Relaxed structures: Pm-3m Cu3Au(100) on P4/nmm LaSF(001)

5 cells of Cu3Au(100) on 4 of LaSF(001), with [02-1] along [100]; the film is strained by −3.0% and −3.0% in the plane and +3.7% along its normal. The learned potential PET-MAD placed the film on the substrate, for up to three pairs of terminations. DFT then relaxed up to 6 Å on each side of the interface, with the rest of the substrate held and the rest of the film rigid, and the same atoms of each slab alone.

The interface (20 Au, 60 Cu, 24 F, 24 La and 24 S atoms), relaxed in r2SCAN+rVV10:
152
Lattice="8.0772 0 0 0 8.0772 0 0 0 48" pbc="T T F"
S 2.022 0.001 6.846
S 6.06 0.001 6.846
S 2.022 4.04 6.846
S 6.06 4.04 6.846
La 0.004 2.014 7.742
La 4.043 2.014 7.742
La 0.004 6.053 7.742
La 4.043 6.053 7.742
F 2.022 2.016 9.357
F 6.06 2.016 9.357
F 0.006 4.034 9.359
F 4.044 4.034 9.359
F 2.022 6.054 9.357
F 6.06 6.054 9.357
F 0.006 8.072 9.359
F 4.044 8.072 9.359
La 2.022 4.037 10.963
La 6.06 4.037 10.963
La 2.022 8.076 10.963
La 6.06 8.076 10.963
S 0 2.019 11.787
S 4.039 2.019 11.787
S 0 6.058 11.787
S 4.039 6.058 11.787
S 2.019 0 13.892
S 6.058 0 13.892
S 2.019 4.039 13.892
S 6.058 4.039 13.892
La 0 2.019 14.714
La 4.039 2.019 14.714
La 0 6.058 14.714
La 4.039 6.058 14.714
F 0 0 16.306
F 4.039 0 16.306
F 2.019 2.019 16.306
F 6.058 2.019 16.306
F 0 4.039 16.306
F 4.039 4.039 16.306
F 2.019 6.058 16.306
F 6.058 6.058 16.306
La 2.019 0 17.897
La 6.058 0 17.897
La 2.019 4.039 17.897
La 6.058 4.039 17.897
S 0 2.019 18.719
S 4.039 2.019 18.719
S 0 6.058 18.719
S 4.039 6.058 18.719
S 2.019 0 20.825
S 6.058 0 20.825
S 2.019 4.039 20.825
S 6.058 4.039 20.825
La -0.001 2.021 21.62
La 4.038 2.018 21.62
La 0.002 6.059 21.62
La 4.04 6.057 21.62
F 0.005 0.019 23.24
F 2.031 2.018 23.249
F 6.04 2.023 23.24
F 0 4.029 23.249
F 4.042 4.049 23.249
F 2.01 6.06 23.249
F 6.078 6.055 23.24
F 4.037 8.058 23.24
La 2.021 0.001 24.838
La 6.06 0.001 24.766
La 2.021 4.039 24.775
La 6.06 4.039 24.838
S 4.038 2.001 25.671
S 8.061 2.023 25.671
S 0.005 6.077 25.671
S 4.06 6.056 25.671
Cu 2.801 2.403 27.647
Cu 0.385 3.262 27.647
Cu 3.662 4.819 27.647
Cu 1.245 5.679 27.647
Cu 7.698 0.816 27.665
Cu 5.247 1.638 27.665
Cu 6.876 6.443 27.665
Cu 4.426 7.265 27.665
Cu 2.024 0.002 27.882
Cu 6.062 4.041 27.882
Cu 2.023 4.041 29.44
Au 6.062 0.003 29.543
Cu 3.64 0.795 29.671
Au 1.209 1.651 29.67
Cu 6.855 2.424 29.67
Au 4.413 3.227 29.67
Au 7.711 4.855 29.67
Cu 5.269 5.658 29.671
Au 2.838 6.431 29.67
Cu 0.407 7.287 29.67
Cu 2.024 0.002 31.618
Cu 7.663 0.806 31.59
Cu 5.259 1.604 31.59
Cu 2.82 2.435 31.611
Cu 0.417 3.245 31.611
Cu 6.062 4.041 31.618
Cu 3.63 4.837 31.611
Cu 1.228 5.648 31.611
Cu 6.866 6.479 31.59
Cu 4.461 7.277 31.59
Au 6.062 0.003 33.565
Cu 3.639 0.81 33.565
Au 1.216 1.618 33.565
Cu 6.87 2.426 33.565
Au 4.447 3.233 33.565
Cu 2.024 4.041 33.565
Au 7.678 4.849 33.565
Cu 5.255 5.657 33.565
Au 2.831 6.464 33.565
Cu 0.408 7.272 33.565
Cu 2.024 0.003 35.496
Cu 7.678 0.81 35.496
Cu 5.255 1.618 35.496
Cu 2.831 2.426 35.496
Cu 0.408 3.233 35.496
Cu 6.062 4.041 35.496
Cu 3.639 4.849 35.496
Cu 1.216 5.657 35.496
Cu 6.87 6.464 35.496
Cu 4.447 7.272 35.496
Au 6.063 0.001 37.406
Cu 3.641 0.809 37.415
Au 1.217 1.617 37.406
Cu 6.872 2.425 37.415
Au 4.448 3.232 37.406
Cu 2.026 4.04 37.415
Au 7.678 4.848 37.406
Cu 5.257 5.655 37.415
Au 2.832 6.463 37.406
Cu 0.41 7.271 37.415
Cu 2.028 0.001 39.331
Cu 7.681 0.809 39.332
Cu 5.259 1.616 39.331
Cu 2.835 2.425 39.332
Cu 0.413 3.232 39.331
Cu 6.066 4.04 39.332
Cu 3.644 4.847 39.331
Cu 1.219 5.655 39.332
Cu 6.875 6.463 39.331
Cu 4.45 7.271 39.332
Cu 3.643 0.806 41.13
Cu 6.873 2.421 41.13
Cu 2.027 4.036 41.13
Cu 5.258 5.652 41.13
Cu 0.412 7.267 41.13
Au 1.218 1.613 41.28
Au 4.449 3.229 41.28
Au 7.68 4.844 41.28
Au 2.834 6.46 41.28
Au 6.065 8.075 41.28

The strained slab of Pm-3m Cu3Au(100) alone (20 Au and 60 Cu atoms), relaxed in r2SCAN+rVV10:
80
Lattice="8.0772 0 0 0 8.0772 0 0 0 26.88" pbc="T T F"
Cu 2.026 0.003 6.647
Cu 7.68 0.81 6.647
Cu 5.257 1.618 6.647
Cu 2.834 2.426 6.647
Cu 0.41 3.234 6.647
Cu 6.064 4.041 6.647
Cu 3.641 4.849 6.647
Cu 1.218 5.657 6.647
Cu 6.872 6.465 6.647
Cu 4.449 7.272 6.647
Au 6.064 0.003 8.546
Cu 3.641 0.811 8.523
Au 1.218 1.619 8.546
Cu 6.872 2.426 8.523
Au 4.449 3.234 8.546
Cu 2.026 4.042 8.523
Au 7.679 4.849 8.546
Cu 5.256 5.657 8.523
Au 2.833 6.465 8.546
Cu 0.41 7.273 8.523
Cu 2.025 0.004 10.495
Cu 7.679 0.812 10.495
Cu 5.256 1.619 10.495
Cu 2.833 2.428 10.495
Cu 0.409 3.235 10.495
Cu 6.064 4.043 10.495
Cu 3.64 4.85 10.495
Cu 1.217 5.658 10.495
Cu 6.871 6.465 10.495
Cu 4.448 7.274 10.495
Au 6.064 0.005 12.452
Cu 3.641 0.812 12.452
Au 1.218 1.62 12.452
Cu 6.872 2.428 12.452
Au 4.449 3.236 12.452
Cu 2.026 4.043 12.452
Au 7.68 4.851 12.452
Cu 5.256 5.659 12.452
Au 2.833 6.466 12.452
Cu 0.41 7.274 12.452
Cu 2.026 0.005 14.383
Cu 7.68 0.812 14.383
Cu 5.256 1.62 14.383
Cu 2.833 2.428 14.383
Cu 0.41 3.236 14.383
Cu 6.064 4.043 14.383
Cu 3.641 4.851 14.383
Cu 1.218 5.659 14.383
Cu 6.872 6.466 14.383
Cu 4.449 7.274 14.383
Au 6.065 0.004 16.292
Cu 3.643 0.811 16.302
Au 1.219 1.619 16.292
Cu 6.874 2.427 16.302
Au 4.45 3.234 16.292
Cu 2.028 4.042 16.302
Au 7.681 4.85 16.292
Cu 5.259 5.658 16.302
Au 2.834 6.465 16.292
Cu 0.412 7.273 16.302
Cu 2.03 0.003 18.218
Cu 7.683 0.811 18.218
Cu 5.261 1.618 18.218
Cu 2.837 2.427 18.218
Cu 0.415 3.234 18.218
Cu 6.067 4.042 18.218
Cu 3.646 4.849 18.218
Cu 1.221 5.657 18.218
Cu 6.877 6.465 18.218
Cu 4.452 7.273 18.218
Cu 3.644 0.808 20.017
Cu 6.875 2.423 20.017
Cu 2.029 4.039 20.017
Cu 5.26 5.654 20.017
Cu 0.414 7.269 20.017
Au 6.067 0 20.166
Au 1.22 1.615 20.166
Au 4.451 3.231 20.166
Au 7.682 4.846 20.166
Au 2.836 6.462 20.166

The interface (20 Au, 60 Cu, 24 F, 24 La and 24 S atoms), relaxed in r2SCAN+rVV10:
152
Lattice="8.0772 0 0 0 8.0772 0 0 0 48" pbc="T T F"
S 2.022 0.001 6.769
S 6.06 0.001 6.769
S 2.022 4.04 6.769
S 6.06 4.04 6.769
La 0.004 2.014 7.665
La 4.043 2.014 7.665
La 0.004 6.053 7.665
La 4.043 6.053 7.665
F 2.022 2.016 9.28
F 6.06 2.016 9.28
F 0.006 4.034 9.282
F 4.044 4.034 9.282
F 2.022 6.054 9.28
F 6.06 6.054 9.28
F 0.006 8.072 9.282
F 4.044 8.072 9.282
La 2.022 4.037 10.886
La 6.06 4.037 10.886
La 2.022 8.076 10.886
La 6.06 8.076 10.886
S 0 2.019 11.71
S 4.039 2.019 11.71
S 0 6.058 11.71
S 4.039 6.058 11.71
S 2.019 0 13.815
S 6.058 0 13.815
S 2.019 4.039 13.815
S 6.058 4.039 13.815
La 0 2.019 14.637
La 4.039 2.019 14.637
La 0 6.058 14.637
La 4.039 6.058 14.637
F 0 0 16.229
F 4.039 0 16.229
F 2.019 2.019 16.229
F 6.058 2.019 16.229
F 0 4.039 16.229
F 4.039 4.039 16.229
F 2.019 6.058 16.229
F 6.058 6.058 16.229
La 2.019 0 17.82
La 6.058 0 17.82
La 2.019 4.039 17.82
La 6.058 4.039 17.82
S 0 2.019 18.642
S 4.039 2.019 18.642
S 0 6.058 18.642
S 4.039 6.058 18.642
S 2.019 0 20.748
S 6.058 0 20.748
S 2.019 4.039 20.748
S 6.058 4.039 20.748
La 0.001 2.014 21.566
La 4.044 2.02 21.566
La 4.038 6.063 21.566
La 8.073 6.057 21.566
F 2.024 2.01 23.138
F 4.049 4.043 23.138
F 8.07 4.035 23.137
F 2.017 6.066 23.138
F 4.052 0.015 23.16
F 6.074 2.007 23.159
F 6.043 6.07 23.161
F 8.067 8.061 23.16
La 2.021 0 24.728
La 2.021 4.039 24.733
La 6.06 4.039 24.728
La 6.059 0 24.791
S 0.045 2.002 25.52
S 4.059 2.063 25.521
S 8.063 6.013 25.523
S 3.996 6.075 25.523
Au 3.625 0.754 27.833
Cu 1.202 1.66 27.843
Au 6.827 2.449 27.832
Cu 4.412 3.206 27.838
Cu 7.733 4.873 27.834
Au 5.319 5.628 27.835
Cu 2.868 6.416 27.832
Au 0.446 7.324 27.834
Au 2.033 4.039 27.936
Cu 6.073 0 28.128
Cu 2.035 0 29.746
Cu 6.074 4.038 29.745
Cu 7.724 0.835 29.805
Cu 5.239 1.652 29.803
Cu 2.822 2.395 29.809
Cu 0.39 3.253 29.808
Cu 3.678 4.826 29.808
Cu 1.249 5.683 29.808
Cu 6.908 6.425 29.804
Cu 4.421 7.243 29.803
Cu 6.073 0 31.713
Cu 1.226 1.619 31.741
Cu 4.455 3.23 31.741
Cu 7.691 4.848 31.741
Cu 2.844 6.459 31.741
Au 3.645 0.799 31.761
Au 6.872 2.429 31.761
Au 2.034 4.039 31.761
Au 5.275 5.649 31.761
Au 0.424 7.279 31.761
Cu 2.035 0.001 33.717
Cu 7.689 0.808 33.717
Cu 5.266 1.616 33.717
Cu 2.842 2.424 33.717
Cu 0.419 3.232 33.717
Cu 6.073 4.039 33.717
Cu 3.65 4.847 33.717
Cu 1.227 5.655 33.717
Cu 6.881 6.462 33.717
Cu 4.458 7.27 33.717
Cu 6.073 0.001 35.649
Au 3.65 0.808 35.649
Cu 1.227 1.616 35.649
Au 6.881 2.424 35.649
Cu 4.458 3.232 35.649
Au 2.035 4.039 35.649
Cu 7.689 4.847 35.649
Au 5.266 5.655 35.649
Cu 2.842 6.462 35.649
Au 0.419 7.27 35.649
Cu 7.683 0.804 37.568
Cu 5.265 1.614 37.568
Cu 2.837 2.42 37.568
Cu 0.418 3.229 37.568
Cu 6.068 4.035 37.568
Cu 3.649 4.845 37.568
Cu 1.222 5.651 37.568
Cu 6.88 6.46 37.568
Cu 4.453 7.266 37.568
Cu 2.034 8.076 37.568
Au 3.652 0.806 39.492
Cu 1.227 1.614 39.504
Au 6.883 2.422 39.492
Cu 4.458 3.229 39.504
Au 2.037 4.037 39.492
Cu 7.689 4.845 39.504
Au 5.268 5.653 39.492
Cu 2.843 6.46 39.504
Au 0.421 7.268 39.492
Cu 6.074 8.075 39.504
Cu 7.691 0.804 41.385
Cu 5.268 1.611 41.385
Cu 2.845 2.42 41.385
Cu 0.422 3.226 41.385
Cu 6.075 4.035 41.385
Cu 3.653 4.842 41.385
Cu 1.229 5.65 41.385
Cu 6.884 6.457 41.385
Cu 4.46 7.266 41.385
Cu 2.037 8.072 41.385

The strained slab of Pm-3m Cu3Au(100) alone (20 Au and 60 Cu atoms), relaxed in r2SCAN+rVV10:
80
Lattice="8.0772 0 0 0 8.0772 0 0 0 26.88" pbc="T T F"
Au 3.652 0.809 6.655
Au 6.883 2.425 6.655
Au 2.037 4.04 6.655
Au 5.268 5.655 6.655
Au 0.422 7.271 6.655
Cu 6.076 0.001 6.775
Cu 1.229 1.617 6.774
Cu 4.46 3.232 6.774
Cu 7.691 4.848 6.775
Cu 2.845 6.463 6.775
Cu 2.037 0.002 8.588
Cu 7.691 0.809 8.588
Cu 5.268 1.617 8.588
Cu 2.845 2.425 8.588
Cu 0.422 3.233 8.588
Cu 6.075 4.04 8.588
Cu 3.652 4.848 8.588
Cu 1.229 5.656 8.588
Cu 6.883 6.463 8.588
Cu 4.46 7.271 8.588
Cu 6.075 0.002 10.521
Cu 1.229 1.618 10.521
Cu 4.46 3.233 10.521
Cu 7.691 4.849 10.521
Cu 2.845 6.464 10.521
Au 3.652 0.81 10.551
Au 6.883 2.425 10.551
Au 2.037 4.041 10.551
Au 5.268 5.656 10.551
Au 0.421 7.272 10.551
Cu 2.037 0.003 12.501
Cu 7.691 0.811 12.501
Cu 5.268 1.618 12.501
Cu 2.845 2.426 12.501
Cu 0.422 3.234 12.501
Cu 6.076 4.042 12.501
Cu 3.652 4.849 12.501
Cu 1.229 5.657 12.501
Cu 6.883 6.465 12.501
Cu 4.46 7.272 12.501
Cu 6.076 0.003 14.433
Au 3.652 0.811 14.433
Cu 1.229 1.618 14.433
Au 6.883 2.426 14.433
Cu 4.46 3.234 14.433
Au 2.037 4.042 14.433
Cu 7.691 4.849 14.433
Au 5.268 5.657 14.433
Cu 2.845 6.465 14.433
Au 0.422 7.272 14.433
Cu 2.036 0.001 16.352
Cu 7.686 0.807 16.352
Cu 5.267 1.616 16.352
Cu 2.84 2.422 16.352
Cu 0.421 3.232 16.352
Cu 6.07 4.037 16.352
Cu 3.651 4.847 16.352
Cu 1.224 5.653 16.352
Cu 6.882 6.463 16.352
Cu 4.455 7.268 16.352
Cu 6.076 0.001 18.289
Au 3.655 0.809 18.276
Cu 1.23 1.616 18.289
Au 6.885 2.424 18.276
Cu 4.461 3.232 18.289
Au 2.039 4.04 18.276
Cu 7.692 4.847 18.289
Au 5.27 5.655 18.276
Cu 2.845 6.462 18.289
Au 0.424 7.27 18.276
Cu 7.693 0.806 20.17
Cu 5.271 1.613 20.169
Cu 2.847 2.422 20.17
Cu 0.424 3.228 20.169
Cu 6.078 4.037 20.17
Cu 3.655 4.844 20.169
Cu 1.232 5.653 20.17
Cu 6.886 6.459 20.169
Cu 4.462 7.268 20.17
Cu 2.04 8.075 20.169
